Relaxed surfaces of B6O (R-3m)

Miller indices refer to the conventional cell with roughly a = 5.4 Å, c = 12.3 Å. A slab's termination, or an adsorbate's site, needn't be the most stable one. Unless it was free, the lattice is the bulk crystal's, which may come from another functional.

A (10-14) slab (48 B and 8 O atoms), relaxed in r2SCAN+rVV10 with the first 21 atoms held:
56
Lattice="5.3694 0 0 0 7.4257 0 0 0 23.3259" pbc="T T F"
O 2.685 2.045 9.747
B 0 2.936 10.15
B 1.795 5.388 10.12
B 3.575 5.388 10.12
B 1.273 7.08 10.272
B 4.097 7.08 10.272
B 2.685 0.69 10.362
B 2.685 5.038 11.618
B 1.273 6.074 11.708
B 4.097 6.074 11.708
B 0 2.793 11.831
B 1.795 0.34 11.86
B 3.575 0.34 11.86
O 2.685 3.684 12.233
O 0 5.588 12.306
B 0.89 1.506 12.679
B 4.479 1.506 12.679
B 2.685 6.479 12.709
B 1.412 3.198 12.831
B 3.958 3.198 12.831
B 0 4.233 12.921
B 1.868 0.75 6.63
B 3.502 0.75 6.63
B 0 3.137 6.927
B 1.139 6.815 6.883
B 4.231 6.815 6.883
O 2.685 4.003 7.105
O 0 6.002 7.163
B 0.884 1.872 7.546
B 4.485 1.872 7.546
B 2.685 6.97 7.63
B 1.489 3.589 7.698
B 3.881 3.589 7.698
B 0 4.613 7.817
B 0 1.492 9.042
B 1.416 2.538 9.141
B 3.953 2.538 9.141
B 0.895 4.225 9.302
B 4.474 4.225 9.302
B 2.685 6.648 9.279
O 0 0.137 9.663
B 0 1.171 14.22
B 1.417 2.203 14.293
B 3.952 2.203 14.293
B 2.685 6.345 14.3
B 0.897 3.9 14.463
B 4.472 3.9 14.463
O 2.685 1.716 14.941
O 0 7.291 14.981
B 0 2.622 15.16
B 1.821 5.122 15.189
B 3.548 5.122 15.189
B 2.685 0.292 15.341
B 1.325 6.733 15.292
B 4.044 6.733 15.292
B 2.685 6.179 16.232

A (02-21) slab (60 B and 10 O atoms), relaxed in r2SCAN+rVV10:
70
Lattice="5.3694 0 0 -2.6847 8.3188 0 0 0 23.3566" pbc="T T F"
B 2.685 2.3 6.762
O 0 3.15 6.782
B 2.685 5.458 6.789
B -1.284 6.466 6.887
B 1.284 6.466 6.887
B -1.802 8.067 6.864
B 1.802 8.067 6.864
B 1.779 1.048 7.405
B 3.59 1.048 7.405
B 1.181 2.815 7.434
B 4.188 2.815 7.434
B 2.685 3.871 7.374
O 0 5.996 7.457
B 2.685 6.918 7.766
B 2.685 0.733 8.946
B 1.259 1.846 8.926
B 4.11 1.846 8.926
B 0 5.991 8.918
B 1.788 3.583 8.951
B 3.581 3.583 8.951
O 2.685 6.868 9.225
O 0 1.481 9.631
B 2.685 2.315 9.837
B -0.896 4.754 9.799
B 0.896 4.754 9.799
B 0 7.568 9.799
B -1.403 6.483 9.854
B 1.403 6.483 9.854
B 0 1.423 11.118
O 2.685 2.263 11.336
B 0 4.471 11.305
B -1.412 5.543 11.323
B 1.412 5.543 11.323
B -0.882 7.28 11.326
B 0.882 7.28 11.326
B 0.882 0.172 12.031
B 4.487 0.172 12.031
B 1.412 1.91 12.033
B 3.957 1.91 12.033
O 2.685 5.19 12.021
B 0 2.982 12.052
B 0 6.029 12.239
B 1.403 0.97 13.503
B 3.966 0.97 13.503
B 2.685 5.137 13.52
B 0.896 2.698 13.557
B 4.473 2.698 13.557
B 2.685 8.203 13.558
O 0 5.972 13.726
O 2.685 0.585 14.132
B 0 1.462 14.438
B 1.788 3.87 14.405
B 3.581 3.87 14.405
B -1.259 5.606 14.43
B 1.259 5.606 14.43
B 2.685 6.719 14.41
B 2.685 0.534 15.591
O 0 1.456 15.899
B -1.181 4.637 15.923
B 1.181 4.637 15.923
B 2.685 3.582 15.983
B -1.779 6.405 15.951
B 1.779 6.405 15.951
B 1.284 0.986 16.47
B 4.086 0.986 16.47
B -0.883 7.705 16.493
B 0.883 7.705 16.493
B 2.685 1.995 16.568
O 0 4.302 16.575
B 2.685 5.153 16.594

A (01-12) slab (36 B and 6 O atoms), relaxed in r2SCAN+rVV10:
42
Lattice="5.1294 0 0 0 5.3694 0 0 0 23.5772" pbc="T T F"
B 1.881 2.681 6.688
B 3.235 1.883 6.933
B 3.235 3.479 6.933
O 1.142 5.366 7.207
B 1.741 1.194 7.588
B 1.741 4.168 7.588
B 4.296 2.681 8.048
B 0.816 2.681 8.074
B 3.313 1.246 8.525
B 3.313 4.117 8.525
O 3.94 5.366 8.981
B 1.773 1.801 9.292
B 1.773 3.561 9.292
B 3.29 2.681 9.549
B 4.659 5.366 10.279
B 1.046 0.888 10.516
B 1.046 4.475 10.516
O 4.004 2.681 10.859
B 4.635 1.41 11.312
B 4.635 3.953 11.312
B 1.978 5.366 11.742
B 3.666 5.366 11.786
B 1.008 1.41 12.216
B 1.008 3.953 12.216
O 1.64 2.681 12.669
B 4.598 0.888 13.012
B 4.598 4.475 13.012
B 0.984 5.366 13.249
B 2.354 2.681 13.979
B 3.871 1.801 14.236
B 3.871 3.561 14.236
O 1.703 5.366 14.547
B 2.33 1.246 15.002
B 2.33 4.117 15.002
B 1.347 2.681 15.48
B 4.828 2.681 15.454
B 3.902 1.194 15.94
B 3.902 4.168 15.94
O 4.501 5.366 16.321
B 2.408 1.883 16.595
B 2.408 3.479 16.595
B 3.763 2.681 16.84

A (13-41) slab (96 B and 16 O atoms), relaxed in r2SCAN+rVV10:
112
Lattice="8.7413 0 0 -1.0725 9.1006 0 0 0 23.0565" pbc="T T F"
B 7.187 3.629 6.627
O 5.628 0.322 6.881
B -0.071 3.052 6.915
B 5.596 3.302 6.87
B 4.496 4.615 7.08
B -0.973 9.086 7.083
B 1.497 9.092 7.14
O 3.022 1.21 7.241
B 8.412 1.504 7.231
B 5.936 1.578 7.206
B 4.611 6.392 7.319
B 1.638 7.441 7.305
B 7.576 7.472 7.256
B 0.248 6.627 7.522
B 4.609 8.254 7.735
B 3.178 7.225 8.042
B 6.079 7.22 7.998
B 0.195 8.3 8.042
B 8.228 4.224 8.1
O 3.265 4.396 8.084
B 6.427 4.226 8.156
O 0.23 5.44 8.463
B 3.034 1.649 8.632
B 5.894 2.626 8.581
B 0.148 2.674 8.559
B 5.571 5.639 8.595
B 3.754 5.673 8.636
B 7.392 1.6 8.691
B 3.069 3.328 9.112
B 7.392 3.274 9.312
B 5.511 8.349 9.292
B 3.709 8.384 9.324
B 4.486 2.308 9.433
B 1.574 2.376 9.402
O 0.298 8.628 9.512
O 7.313 0.499 9.701
B 3.933 0.676 9.826
B 3.153 6.776 9.823
B 6.142 6.77 9.793
B 2.127 0.753 9.861
B 0.295 5.81 9.902
B 4.67 5.767 10.1
B 4.639 7.445 10.533
B 0.27 7.491 10.454
B 3.903 3.42 10.682
B 2.113 3.49 10.664
O 7.427 3.642 10.736
B 1.75 6.496 10.685
B 7.556 6.506 10.676
B 1.547 1.849 11.115
B 4.481 1.796 11.111
O 4.643 4.65 11.082
B 1.222 4.857 11.087
B 8.16 4.887 11.102
B 7.381 0.849 11.167
B 3.024 0.835 11.348
B 7.367 2.528 11.708
B 0.102 1.513 11.942
B 5.91 1.566 11.945
B 3.01 2.513 11.889
B -0.646 7.606 11.969
B 1.158 7.576 11.955
O 4.675 7.813 11.974
O 1.891 8.821 12.321
B 1.762 5.957 12.38
B 7.568 5.967 12.371
B 5.415 9.043 12.374
B 7.205 8.973 12.392
B 4.679 5.018 12.524
B 0.307 4.972 12.602
B 4.648 6.696 12.956
B 8.264 2.61 13.195
B 6.458 2.686 13.23
B 6.165 5.687 13.233
B 0.282 6.653 13.154
B 3.176 5.693 13.264
O 3.077 2.864 13.355
O 0.278 3.835 13.544
B 5.904 1.054 13.623
B 2.999 0.088 13.745
B 0.075 0.986 13.655
B 5.609 4.079 13.733
B 3.807 4.114 13.765
B 7.321 0.034 13.945
B 7.357 1.714 14.425
B 2.999 1.762 14.365
B 5.564 6.79 14.42
B 1.501 0.689 14.497
B 4.496 0.737 14.476
B 3.747 6.824 14.462
O 0.347 7.023 14.594
B 2.891 8.237 14.901
B 0.382 4.163 15.015
B 6.14 5.237 15.014
O 6.053 8.067 14.973
B 1.09 8.239 14.957
B 3.239 5.243 15.059
B 4.709 4.208 15.322
B 0.329 5.836 15.535
B 4.707 6.071 15.738
B 1.978 1.858 15.825
O 7.368 2.152 15.815
B 1.741 4.991 15.801
B 7.68 5.022 15.752
B 4.454 1.785 15.85
B 7.821 3.37 15.916
B 1.55 3.377 15.974
B 4.822 7.848 15.977
B 1.721 0.31 16.142
B 4.794 0.06 16.186
O 4.763 3.041 16.176
B 2.131 8.833 16.429

A (12-35) slab (96 B and 16 O atoms), relaxed in r2SCAN+rVV10 with the first 41 atoms held:
112
Lattice="5.1294 0 0 -2.319 13.9254 0 0 0 24.4591" pbc="T T F"
B 2.306 3.077 10.198
B -0.352 4.555 10.245
B 0.009 12.911 10.249
B 1.335 4.563 10.276
B 3.806 6.041 10.323
B 2.266 9.208 10.268
B -1.345 10.133 10.272
B 1.527 13.836 10.253
O -0.695 7.386 10.414
B 1.527 12.12 10.727
B 2.306 0.623 10.875
B 3.806 3.319 11.074
B 2.266 5.748 11.223
O -0.642 10.481 11.536
B -0.013 11.827 11.627
B 2.266 4.032 11.696
B 3.784 4.957 11.701
B 0.009 7.735 11.677
B 1.527 8.66 11.682
B -0.984 13.313 11.704
B 2.458 13.304 11.674
B 3.806 0.865 11.751
O 4.435 2.211 11.842
B 1.527 6.944 12.155
B -0.013 9.373 12.304
B 1.487 12.069 12.503
B 2.266 0.572 12.651
O -0.642 5.305 12.964
B 0.009 2.559 13.106
B 1.527 3.484 13.11
B -0.013 6.651 13.055
B -0.984 8.137 13.133
B 2.458 8.129 13.102
B -0.053 12.782 13.125
B 1.465 13.706 13.129
B 1.487 9.615 13.18
O 2.116 10.96 13.271
B 1.527 1.768 13.584
B -0.013 4.197 13.732
B 1.487 6.893 13.931
B -0.053 9.322 14.08
B -0.222 1.616 6.744
B -0.721 5.582 7.076
O 1.777 12.131 7.227
B 0.608 4.809 7.34
B -0.751 7.142 7.282
B 3.611 0.904 7.365
B 2.339 9.394 7.445
B 1.911 0.933 7.46
B 1.017 2.369 7.502
B -1.41 10.19 7.505
B 2.277 13.363 7.465
O 1.528 3.79 7.573
B 0.659 6.405 7.821
B -1.341 8.538 7.873
B 2.287 11.024 7.981
B -1.318 13.67 8.232
B 4.571 2.148 8.347
O 1.681 6.889 8.682
B 2.265 8.286 8.75
B 2.334 4.144 8.813
B 3.86 5.079 8.793
B -0.358 9.724 8.813
B 1.315 9.772 8.831
B 4.571 0.449 8.865
B 0.959 1.363 8.889
B -1.326 11.223 8.893
O -0.688 12.554 9
B 3.845 3.356 9.273
B 2.326 5.799 9.445
B -1.334 8.497 9.653
B 2.255 10.936 9.795
O 1.679 1.743 10.126
O 4.484 0.146 14.384
B 0.008 1.487 14.481
B 2.478 2.958 14.528
B -0.046 7.608 14.539
B 2.799 11.305 14.549
B 4.164 2.965 14.579
B 1.493 4.434 14.602
O 2.125 5.778 14.646
B 1.467 8.532 14.566
B -0.81 12.218 14.555
B -0.811 10.499 15.027
B 2.761 12.958 15.15
B 1.519 1.748 15.355
B -0.027 4.15 15.541
O 2.146 8.877 15.821
B 2.861 6.148 15.883
B -0.824 7.037 15.905
B 2.76 10.203 15.923
B 0.013 2.446 15.999
B 1.536 3.394 16.034
B 0.091 11.685 16.003
B 1.783 11.722 15.997
B -0.893 13.173 16.049
O 2.098 0.587 16.142
B -0.769 5.379 16.445
B 2.798 7.728 16.6
B -0.865 10.414 16.852
B 2.704 12.944 16.934
B 3.111 0.531 17.087
B 4.626 1.502 17.245
O 2.262 3.754 17.207
B 2.851 4.986 17.212
B 0.196 6.545 17.282
B 1.855 6.542 17.313
B 2.807 11.259 17.292
B -0.777 8.048 17.353
B -0.956 12.078 17.352
O -0.327 9.305 17.564
B 4.274 0.234 18.008
